Relaxed point defects in SiC (R3m)

Each is one defect in a periodic cell, named by the atoms that it adds and removes. Nearby atoms may have rearranged, and its site needn't be the most stable one. Unless it was free, the lattice is the bulk crystal's, which may come from another functional.

Mg in place of one Si atom (C72MgSi71, charge +1, atomic moments summing to 0.5 μB), loosely relaxed in HSE06:
144
Lattice="-4.6186 -7.9996 0 4.6186 -7.9996 0 1.5395 0.8888 20.1373" pbc="T T T"
C 1.534 -13.333 1.866
C -0.007 -10.665 1.864
C 3.074 -10.665 1.865
C -1.547 -7.996 1.865
C 1.533 -7.997 1.864
C 4.613 -7.997 1.867
C -0.007 -5.331 1.858
C 3.073 -5.332 1.858
C 1.533 -2.665 1.859
Si -0.012 -12.444 2.496
Si -1.552 -9.776 2.496
Si 1.529 -9.776 2.496
Si -3.09 -7.11 2.503
Si -0.01 -7.108 2.497
Si 3.069 -7.108 2.498
Si -1.548 -4.444 2.497
Si 1.529 -4.443 2.493
Si -0.009 -1.777 2.498
C -0.019 -12.444 4.382
C -1.558 -9.778 4.381
C 1.521 -9.778 4.383
C -3.098 -7.111 4.386
C -0.019 -7.111 4.383
C 3.061 -7.11 4.384
C -1.558 -4.445 4.382
C 1.522 -4.444 4.38
C -0.018 -1.778 4.384
Si 1.524 -13.332 5.007
Si -0.015 -10.667 5.006
Si 3.065 -10.666 5.008
Si -1.553 -8.001 5.006
Si 1.525 -8 5.007
Si 4.603 -8 5.009
Si -0.013 -5.332 5.004
Si 3.065 -5.332 5.007
Si 1.526 -2.667 5.006
C 1.525 -13.331 6.891
C -0.012 -10.667 6.891
C 3.067 -10.666 6.893
C -1.551 -8.001 6.89
C 1.527 -8 6.892
C 4.606 -8 6.894
C -0.009 -5.332 6.887
C 3.067 -5.332 6.892
C 1.529 -2.668 6.891
Si -0.009 -14.22 7.514
Si -1.547 -11.555 7.516
Si 1.531 -11.553 7.515
Si -3.086 -8.89 7.512
Si -0.008 -8.89 7.514
Si 3.07 -8.889 7.517
Si -1.546 -6.22 7.501
Si 1.533 -6.221 7.514
Si -0.006 -3.555 7.513
C -0.006 -14.22 9.404
C -1.543 -11.555 9.407
C 1.535 -11.552 9.405
C -3.082 -8.889 9.402
C -0.005 -8.889 9.403
C 3.076 -8.888 9.408
C -1.542 -6.219 9.381
C 1.538 -6.219 9.403
C 0 -3.554 9.403
Si 0 -12.442 10.024
Si -1.539 -9.777 10.024
Si 1.538 -9.774 10.026
Si -3.073 -7.106 10
Si -0.003 -7.106 10.007
Si 3.077 -7.109 10.026
Si -1.537 -4.447 10.004
Si 1.541 -4.444 10.027
Si 0.002 -1.777 10.021
C 0.003 -12.443 11.92
C -1.536 -9.776 11.92
C 1.538 -9.776 11.922
C -3.056 -7.099 11.887
C -0.01 -7.102 11.888
C 3.08 -7.108 11.925
C -1.532 -4.46 11.891
C 1.543 -4.443 11.922
C 0.008 -1.776 11.921
Si 1.548 -13.329 12.519
Si 0.004 -10.666 12.542
Si 3.082 -10.677 12.503
Si -1.529 -7.997 12.525
Si 1.526 -7.991 12.532
Si 4.638 -7.988 12.501
Si 0.007 -5.336 12.533
Si 3.086 -5.33 12.543
Si 1.55 -2.666 12.542
C 1.573 -13.328 14.415
C 3.096 -10.888 14.356
C -0.002 -10.664 14.437
C -1.525 -7.986 14.419
C 1.398 -7.911 14.378
C 4.846 -7.879 14.356
C 0.007 -5.334 14.425
C 3.084 -5.332 14.438
C 1.55 -2.666 14.436
Si 1.516 -11.543 15.094
Si 0.009 -8.892 15.075
Mg 3.082 -8.893 15.094
Si -1.516 -6.219 15.073
Si 1.53 -6.218 15.064
Si 4.618 -6.182 15.092
Si 0.031 -3.586 15.075
Si 3.086 -3.557 15.077
Si 1.583 -0.909 15.091
C 1.546 -11.553 16.973
C 0.007 -8.885 16.966
C -1.527 -6.218 16.962
C 1.549 -6.218 16.963
C 4.628 -6.215 16.969
C 0.013 -3.557 16.967
C 3.092 -3.551 16.967
C 1.557 -0.891 16.971
C 3.094 -8.886 17.24
Si 1.552 -13.334 17.601
Si 0.002 -10.66 17.605
Si 3.089 -10.709 17.628
Si -1.53 -7.992 17.602
Si 1.509 -7.975 17.622
Si 4.667 -7.976 17.63
Si 0.008 -5.334 17.6
Si 3.079 -5.326 17.601
Si 1.549 -2.671 17.605
C 1.544 -13.33 19.481
C 0.004 -10.663 19.483
C 3.084 -10.671 19.512
C -1.535 -7.996 19.482
C 1.538 -7.992 19.509
C 4.631 -7.992 19.512
C 0.004 -5.331 19.482
C 3.082 -5.331 19.48
C 1.544 -2.664 19.484
Si -0.002 -12.441 20.116
Si -1.54 -9.774 20.118
Si 1.534 -9.776 20.124
Si -3.067 -7.101 20.128
Si -0.011 -7.102 20.126
Si 3.078 -7.102 20.125
Si -1.539 -4.455 20.127
Si 1.539 -4.442 20.117
Si 0.005 -1.778 20.126

Mg in place of one Si atom (C72MgSi71, atomic moments summing to 1.1 μB), relaxed in HSE06:
144
Lattice="-4.6186 -7.9996 0 4.6186 -7.9996 0 1.5395 0.8888 20.1373" pbc="T T T"
C 1.533 -13.337 1.87
C -0.007 -10.668 1.864
C 3.074 -10.668 1.864
C -1.548 -7.999 1.869
C 1.533 -7.999 1.864
C 4.615 -7.999 1.87
C -0.007 -5.334 1.861
C 3.073 -5.334 1.859
C 1.533 -2.667 1.86
Si -0.011 -12.446 2.496
Si -1.551 -9.779 2.496
Si 1.529 -9.778 2.495
Si -3.09 -7.112 2.505
Si -0.01 -7.111 2.496
Si 3.069 -7.111 2.497
Si -1.549 -4.446 2.496
Si 1.529 -4.445 2.492
Si -0.01 -1.779 2.497
C -0.018 -12.445 4.383
C -1.556 -9.779 4.383
C 1.523 -9.779 4.384
C -3.096 -7.112 4.39
C -0.017 -7.112 4.384
C 3.062 -7.112 4.385
C -1.556 -4.446 4.384
C 1.523 -4.445 4.381
C -0.016 -1.779 4.385
Si 1.526 -13.332 5.011
Si -0.013 -10.668 5.011
Si 3.066 -10.667 5.011
Si -1.551 -8.002 5.011
Si 1.527 -8.001 5.012
Si 4.605 -8.001 5.013
Si -0.012 -5.334 5.008
Si 3.066 -5.334 5.011
Si 1.527 -2.668 5.01
C 1.528 -13.332 6.892
C -0.01 -10.667 6.894
C 3.069 -10.667 6.896
C -1.549 -8.002 6.892
C 1.53 -8 6.896
C 4.608 -8.001 6.897
C -0.008 -5.333 6.89
C 3.069 -5.333 6.894
C 1.53 -2.668 6.893
Si -0.007 -14.221 7.523
Si -1.546 -11.556 7.525
Si 1.533 -11.555 7.524
Si -3.084 -8.891 7.522
Si -0.006 -8.89 7.524
Si 3.073 -8.889 7.526
Si -1.545 -6.222 7.511
Si 1.534 -6.222 7.523
Si -0.005 -3.556 7.522
C -0.004 -14.221 9.407
C -1.542 -11.555 9.411
C 1.536 -11.554 9.408
C -3.081 -8.89 9.406
C -0.003 -8.889 9.409
C 3.076 -8.889 9.412
C -1.541 -6.222 9.385
C 1.537 -6.221 9.408
C -0.001 -3.556 9.407
Si 0.001 -12.443 10.038
Si -1.538 -9.778 10.039
Si 1.54 -9.776 10.043
Si -3.072 -7.107 10.017
Si -0.004 -7.107 10.026
Si 3.078 -7.11 10.038
Si -1.538 -4.45 10.022
Si 1.541 -4.445 10.04
Si 0.002 -1.779 10.035
C 0.002 -12.443 11.927
C -1.536 -9.778 11.928
C 1.543 -9.775 11.93
C -3.062 -7.103 11.895
C -0.008 -7.103 11.9
C 3.08 -7.109 11.926
C -1.536 -4.456 11.899
C 1.543 -4.444 11.929
C 0.004 -1.779 11.924
Si 1.549 -13.332 12.54
Si 3.086 -10.68 12.541
Si -1.53 -7.996 12.545
Si 4.639 -7.991 12.515
Si 0.01 -10.664 12.558
Si 1.529 -7.988 12.559
Si 0.003 -5.335 12.551
Si 3.086 -5.333 12.557
Si 1.547 -2.666 12.556
C 1.552 -13.336 14.435
C 3.104 -10.85 14.387
C 0.008 -10.663 14.448
C -1.53 -7.999 14.437
C 1.409 -7.908 14.394
C 4.822 -7.895 14.366
C 0.009 -5.333 14.441
C 3.081 -5.331 14.448
C 1.548 -2.67 14.447
Si 1.548 -11.552 15.079
Si 0.016 -8.871 15.065
Mg 3.078 -8.882 15.075
Si -1.522 -6.224 15.07
Si 1.528 -6.228 15.063
Si 4.621 -6.197 15.085
Si 0.014 -3.579 15.07
Si 3.091 -3.554 15.076
Si 1.581 -0.899 15.078
C 1.551 -11.556 16.972
C 0.01 -8.887 16.969
C -1.528 -6.223 16.97
C 1.548 -6.22 16.97
C 4.63 -6.219 16.974
C 0.015 -3.561 16.972
C 3.093 -3.555 16.972
C 1.557 -0.891 16.971
C 3.093 -8.891 17.223
Si 1.55 -13.333 17.597
Si 0.007 -10.663 17.596
Si 3.091 -10.702 17.619
Si -1.528 -7.999 17.597
Si 1.518 -7.982 17.615
Si 4.658 -7.985 17.62
Si 0.008 -5.336 17.598
Si 3.081 -5.333 17.597
Si 1.548 -2.67 17.597
C 1.545 -13.335 19.486
C 0.004 -10.666 19.484
C 3.084 -10.68 19.51
C -1.536 -7.999 19.486
C 1.534 -7.995 19.508
C 4.633 -7.995 19.508
C 0.002 -5.335 19.487
C 3.082 -5.334 19.484
C 1.543 -2.667 19.485
Si -0.001 -12.444 20.111
Si -1.54 -9.778 20.112
Si 1.537 -9.78 20.118
Si -3.071 -7.107 20.126
Si -0.008 -7.107 20.125
Si 3.078 -7.108 20.118
Si -1.54 -4.455 20.126
Si 1.538 -4.445 20.113
Si 0.002 -1.781 20.119

Mg in place of one Si atom (C72MgSi71, charge -1, atomic moments summing to 0.6 μB), relaxed in HSE06:
144
Lattice="-4.6186 -7.9996 0 4.6186 -7.9996 0 1.5395 0.8888 20.1373" pbc="T T T"
C 1.533 -13.339 1.875
C -0.007 -10.667 1.87
C 3.074 -10.667 1.871
C -1.551 -7.997 1.875
C 1.534 -7.998 1.871
C 4.619 -7.996 1.877
C -0.007 -5.333 1.862
C 3.073 -5.334 1.861
C 1.533 -2.666 1.861
Si -0.01 -12.445 2.492
Si -1.55 -9.777 2.492
Si 1.529 -9.778 2.495
Si -3.089 -7.111 2.506
Si -0.011 -7.111 2.493
Si 3.07 -7.111 2.494
Si -1.55 -4.445 2.493
Si 1.53 -4.444 2.487
Si -0.01 -1.777 2.494
C -0.02 -12.445 4.384
C -1.559 -9.78 4.384
C 1.521 -9.778 4.389
C -3.097 -7.112 4.395
C -0.018 -7.112 4.386
C 3.061 -7.111 4.388
C -1.558 -4.445 4.386
C 1.522 -4.445 4.38
C -0.018 -1.779 4.388
Si 1.524 -13.332 5.009
Si -0.016 -10.668 5.009
Si 3.065 -10.667 5.011
Si -1.554 -8.003 5.009
Si 1.525 -8 5.011
Si 4.604 -8.001 5.013
Si -0.013 -5.333 5.006
Si 3.064 -5.333 5.009
Si 1.526 -2.668 5.009
C 1.526 -13.332 6.89
C -0.013 -10.668 6.894
C 3.067 -10.667 6.896
C -1.551 -8.004 6.89
C 1.528 -8.001 6.897
C 4.606 -8.001 6.898
C -0.01 -5.333 6.889
C 3.067 -5.333 6.893
C 1.528 -2.669 6.893
Si -0.009 -14.221 7.524
Si -1.548 -11.556 7.527
Si 1.53 -11.556 7.524
Si -3.086 -8.891 7.524
Si -0.009 -8.891 7.525
Si 3.071 -8.89 7.529
Si -1.548 -6.224 7.51
Si 1.532 -6.221 7.524
Si -0.006 -3.557 7.523
C -0.006 -14.222 9.406
C -1.545 -11.556 9.411
C 1.534 -11.556 9.405
C -3.083 -8.892 9.405
C -0.005 -8.891 9.405
C 3.073 -8.89 9.411
C -1.545 -6.224 9.378
C 1.535 -6.222 9.405
C -0.004 -3.558 9.405
Si 0 -12.445 10.043
Si -1.539 -9.778 10.044
Si 1.537 -9.779 10.047
Si -3.073 -7.109 10.022
Si -0.009 -7.108 10.027
Si 3.076 -7.111 10.044
Si -1.541 -4.455 10.024
Si 1.538 -4.446 10.044
Si -0.001 -1.781 10.042
C 0 -12.444 11.927
C -1.538 -9.779 11.927
C 1.541 -9.777 11.923
C -3.063 -7.104 11.893
C -0.01 -7.104 11.889
C 3.076 -7.111 11.924
C -1.537 -4.461 11.888
C 1.54 -4.446 11.927
C 0.001 -1.783 11.922
Si 1.551 -13.333 12.543
Si 3.082 -10.689 12.55
Si 4.636 -7.993 12.521
Si 0.011 -10.664 12.564
Si -1.528 -7.996 12.55
Si 1.523 -7.99 12.566
Si 0 -5.339 12.556
Si 3.084 -5.336 12.563
Si 1.544 -2.667 12.562
C 1.551 -13.341 14.434
C 3.1 -10.838 14.368
C 0.009 -10.663 14.448
C -1.532 -8 14.438
C 1.417 -7.917 14.376
C 4.823 -7.893 14.356
C 0.011 -5.333 14.442
C 3.079 -5.333 14.447
C 1.545 -2.671 14.446
Si 1.56 -11.547 15.074
Si 0.026 -8.866 15.062
Mg 3.077 -8.887 15.108
Si -1.518 -6.224 15.072
Si 1.528 -6.242 15.062
Si 4.619 -6.204 15.091
Si -0.002 -3.573 15.067
Si 3.092 -3.554 15.076
Si 1.575 -0.897 15.084
C 1.562 -11.551 16.971
C 0.022 -8.883 16.969
C -1.524 -6.222 16.97
C 1.553 -6.226 16.971
C 4.635 -6.224 16.98
C 0.012 -3.554 16.972
C 3.096 -3.554 16.971
C 1.554 -0.885 16.978
C 3.103 -8.884 17.165
Si 1.553 -13.329 17.593
Si 0.016 -10.66 17.587
Si 3.095 -10.645 17.62
Si -1.523 -8 17.593
Si 1.57 -8.007 17.619
Si 4.617 -8.008 17.629
Si 0.014 -5.332 17.592
Si 3.084 -5.336 17.59
Si 1.545 -2.667 17.59
C 1.549 -13.333 19.489
C 0.007 -10.665 19.484
C 3.086 -10.685 19.518
C -1.532 -7.996 19.489
C 1.53 -7.989 19.519
C 4.645 -7.988 19.523
C 0.004 -5.334 19.489
C 3.086 -5.333 19.486
C 1.545 -2.665 19.485
Si 0.003 -12.444 20.105
Si -1.537 -9.776 20.106
Si 1.543 -9.776 20.115
Si -3.07 -7.107 20.125
Si -0.001 -7.109 20.123
Si 3.081 -7.112 20.117
Si -1.537 -4.448 20.123
Si 1.54 -4.445 20.107
Si 0 -1.777 20.116

Mg in place of one Si atom (C72MgSi71, charge -2), relaxed in HSE06:
144
Lattice="-4.6186 -7.9996 0 4.6186 -7.9996 0 1.5395 0.8888 20.1373" pbc="T T T"
C 1.533 -13.34 1.875
C -0.008 -10.668 1.868
C 3.074 -10.667 1.868
C -1.552 -7.997 1.875
C 1.533 -7.998 1.869
C 4.618 -7.997 1.875
C -0.007 -5.334 1.859
C 3.073 -5.334 1.859
C 1.533 -2.666 1.859
Si -0.011 -12.446 2.489
Si -1.551 -9.778 2.489
Si 1.529 -9.778 2.489
Si -3.09 -7.111 2.504
Si -0.012 -7.111 2.489
Si 3.07 -7.111 2.49
Si -1.551 -4.446 2.489
Si 1.529 -4.445 2.483
Si -0.011 -1.778 2.49
C -0.02 -12.445 4.384
C -1.559 -9.78 4.384
C 1.521 -9.778 4.386
C -3.098 -7.112 4.395
C -0.018 -7.111 4.385
C 3.061 -7.111 4.387
C -1.557 -4.446 4.385
C 1.522 -4.445 4.38
C -0.018 -1.779 4.386
Si 1.524 -13.332 5.01
Si -0.015 -10.668 5.01
Si 3.065 -10.667 5.012
Si -1.553 -8.002 5.011
Si 1.526 -8 5.012
Si 4.604 -8.001 5.015
Si -0.012 -5.333 5.008
Si 3.064 -5.333 5.01
Si 1.526 -2.668 5.01
C 1.526 -13.332 6.89
C -0.012 -10.668 6.894
C 3.068 -10.667 6.896
C -1.55 -8.003 6.891
C 1.529 -8.001 6.896
C 4.607 -8.001 6.897
C -0.009 -5.333 6.889
C 3.068 -5.333 6.893
C 1.529 -2.669 6.893
Si -0.008 -14.221 7.532
Si -1.547 -11.556 7.533
Si 1.531 -11.556 7.532
Si -3.086 -8.891 7.531
Si -0.008 -8.89 7.532
Si 3.072 -8.89 7.536
Si -1.547 -6.223 7.518
Si 1.533 -6.221 7.531
Si -0.006 -3.556 7.531
C -0.005 -14.221 9.407
C -1.543 -11.556 9.412
C 1.535 -11.555 9.406
C -3.082 -8.891 9.407
C -0.004 -8.89 9.406
C 3.075 -8.889 9.413
C -1.543 -6.223 9.38
C 1.537 -6.222 9.407
C -0.002 -3.556 9.407
Si -3.072 -7.107 10.038
Si -0.007 -7.107 10.038
Si -1.539 -4.453 10.037
Si 0.001 -12.445 10.054
Si -1.54 -9.776 10.055
Si 1.539 -9.778 10.059
Si 3.079 -7.111 10.059
Si 1.539 -4.445 10.054
Si 0 -1.778 10.059
C 0.002 -12.444 11.928
C -1.538 -9.778 11.929
C 1.542 -9.778 11.926
C -3.066 -7.105 11.893
C -0.008 -7.104 11.893
C 3.082 -7.112 11.926
C -1.537 -4.457 11.893
C 1.543 -4.444 11.929
C 0.001 -1.777 11.926
Si 1.553 -13.337 12.562
Si 0.012 -10.663 12.57
Si 3.085 -10.685 12.58
Si -1.532 -7.992 12.563
Si 1.529 -7.99 12.58
Si 4.642 -7.99 12.581
Si 0.001 -5.336 12.564
Si 3.086 -5.34 12.571
Si 1.539 -2.663 12.571
C 1.544 -13.328 14.446
C 3.091 -10.824 14.381
C 0.012 -10.665 14.449
C -1.528 -8.007 14.446
C 1.412 -7.919 14.382
C 4.764 -7.922 14.381
C 0.017 -5.33 14.446
C 3.089 -5.335 14.449
C 1.546 -2.664 14.448
Si 1.581 -11.559 15.054
Si 0.024 -8.862 15.054
Mg 3.094 -8.888 15.092
Si -1.524 -6.222 15.06
Si 1.536 -6.246 15.054
Si 4.65 -6.243 15.053
Si -0.016 -3.558 15.053
Si 3.092 -3.555 15.067
Si 1.542 -0.862 15.054
C 1.562 -11.555 16.969
C 0.021 -8.883 16.97
C -1.521 -6.221 16.969
C 1.554 -6.227 16.971
C 4.639 -6.226 16.969
C 0.011 -3.554 16.971
C 3.096 -3.555 16.969
C 1.554 -0.883 16.97
C 3.096 -8.888 17.174
Si 1.55 -13.331 17.579
Si 0.019 -10.662 17.573
Si 3.091 -10.646 17.608
Si -1.527 -8.002 17.58
Si 1.57 -8.009 17.609
Si 4.614 -8.009 17.608
Si 0.015 -5.331 17.58
Si 3.092 -5.341 17.573
Si 1.545 -2.662 17.573
C 1.549 -13.334 19.487
C 0.007 -10.665 19.481
C 3.086 -10.688 19.518
C -1.533 -7.996 19.487
C 1.527 -7.988 19.519
C 4.643 -7.989 19.518
C 0.004 -5.334 19.488
C 3.086 -5.334 19.481
C 1.545 -2.665 19.481
Si 0.003 -12.444 20.096
Si -1.538 -9.776 20.096
Si 1.543 -9.776 20.106
Si -3.072 -7.108 20.116
Si -0.002 -7.109 20.116
Si 3.081 -7.114 20.106
Si -1.538 -4.449 20.115
Si 1.54 -4.444 20.096
Si -0.001 -1.776 20.106

Mg in place of one Si atom (C72MgSi71, charge +2), relaxed in HSE06:
144
Lattice="-4.6186 -7.9996 0 4.6186 -7.9996 0 1.5395 0.8888 20.1373" pbc="T T T"
C 1.532 -13.336 1.869
C -0.009 -10.668 1.866
C 3.072 -10.669 1.864
C -1.549 -8 1.867
C 1.531 -8 1.864
C 4.607 -8.003 1.865
C -0.008 -5.334 1.861
C 3.072 -5.335 1.86
C 1.531 -2.667 1.86
Si -0.012 -12.446 2.498
Si -1.553 -9.779 2.497
Si 1.529 -9.778 2.492
Si -3.092 -7.112 2.502
Si -0.012 -7.11 2.497
Si 3.067 -7.11 2.498
Si -1.549 -4.446 2.498
Si 1.529 -4.445 2.495
Si -0.01 -1.781 2.498
C -0.021 -12.448 4.382
C -1.56 -9.782 4.38
C 1.52 -9.781 4.379
C -3.102 -7.115 4.384
C -0.02 -7.114 4.38
C 3.059 -7.114 4.382
C -1.56 -4.449 4.381
C 1.521 -4.447 4.378
C -0.02 -1.782 4.382
Si 1.523 -13.334 5.003
Si -0.016 -10.669 5.003
Si 3.064 -10.67 5.004
Si -1.554 -8.005 5.003
Si 1.523 -8.002 5.004
Si 4.601 -8.004 5.007
Si -0.013 -5.335 5.003
Si 3.062 -5.335 5.005
Si 1.524 -2.671 5.005
C 1.525 -13.335 6.887
C -0.014 -10.671 6.888
C 3.067 -10.671 6.889
C -1.551 -8.007 6.885
C 1.526 -8.003 6.889
C 4.606 -8.004 6.891
C -0.009 -5.336 6.885
C 3.066 -5.335 6.89
C 1.529 -2.672 6.889
Si -0.01 -14.224 7.508
Si -1.547 -11.558 7.513
Si 1.53 -11.557 7.509
Si -3.086 -8.894 7.506
Si -0.007 -8.894 7.509
Si 3.07 -8.892 7.511
Si -1.545 -6.225 7.493
Si 1.533 -6.225 7.51
Si -0.006 -3.559 7.508
C -0.004 -14.223 9.401
C -1.543 -11.558 9.407
C 1.535 -11.558 9.402
C -3.08 -8.894 9.398
C -0.004 -8.892 9.402
C 3.076 -8.891 9.405
C -1.539 -6.225 9.373
C 1.537 -6.222 9.402
C 0 -3.559 9.4
Si 0 -12.445 10.022
Si -1.538 -9.78 10.023
Si 1.539 -9.779 10.019
Si -3.07 -7.11 9.988
Si -0.002 -7.11 10.004
Si 3.079 -7.112 10.016
Si -1.536 -4.452 9.996
Si 1.541 -4.446 10.026
Si 0.003 -1.781 10.011
C 0.005 -12.444 11.923
C -1.534 -9.778 11.924
C 1.543 -9.779 11.922
C -3.047 -7.098 11.88
C -0.007 -7.102 11.893
C 3.084 -7.108 11.922
C -1.53 -4.466 11.886
C 1.543 -4.446 11.927
C 0.009 -1.781 11.918
Si 1.551 -13.33 12.515
Si 0.009 -10.667 12.544
Si 3.085 -10.68 12.506
Si -1.525 -7.998 12.526
Si 1.538 -7.996 12.526
Si 4.642 -7.99 12.484
Si 0.007 -5.336 12.538
Si 3.088 -5.331 12.544
Si 1.551 -2.668 12.543
C 4.888 -7.856 14.34
C 1.577 -13.339 14.415
C 3.101 -10.901 14.362
C 0.002 -10.665 14.443
C -1.519 -7.984 14.423
C 1.377 -7.892 14.382
C 0.01 -5.336 14.432
C 3.083 -5.326 14.443
C 1.552 -2.668 14.442
Si 1.519 -11.536 15.103
Si 0.013 -8.897 15.089
Mg 3.089 -8.885 15.073
Si -1.51 -6.221 15.084
Si 1.538 -6.211 15.082
Si 4.605 -6.176 15.108
Si 0.031 -3.581 15.085
Si 3.089 -3.554 15.086
Si 1.593 -0.915 15.098
C 1.546 -11.552 16.978
C 0.006 -8.886 16.976
C -1.527 -6.219 16.969
C 1.547 -6.212 16.975
C 4.629 -6.209 16.978
C 0.016 -3.558 16.974
C 3.092 -3.552 16.975
C 1.559 -0.89 16.974
C 3.083 -8.883 17.228
Si 1.555 -13.33 17.61
Si 0.002 -10.662 17.617
Si 3.09 -10.699 17.62
Si -1.529 -7.992 17.611
Si 1.513 -7.973 17.619
Si 4.661 -7.977 17.613
Si 0.005 -5.332 17.612
Si 3.08 -5.324 17.615
Si 1.55 -2.669 17.614
C 1.544 -13.333 19.486
C 0.004 -10.664 19.491
C 3.084 -10.673 19.518
C -1.537 -7.997 19.487
C 1.536 -7.993 19.518
C 4.624 -7.998 19.508
C 0.003 -5.331 19.488
C 3.083 -5.331 19.489
C 1.543 -2.665 19.489
Si 0 -12.442 20.123
Si -1.54 -9.776 20.123
Si 1.535 -9.777 20.124
Si -3.066 -7.102 20.126
Si -0.014 -7.1 20.13
Si 3.077 -7.103 20.122
Si -1.539 -4.458 20.13
Si 1.539 -4.443 20.124
Si 0.005 -1.78 20.123
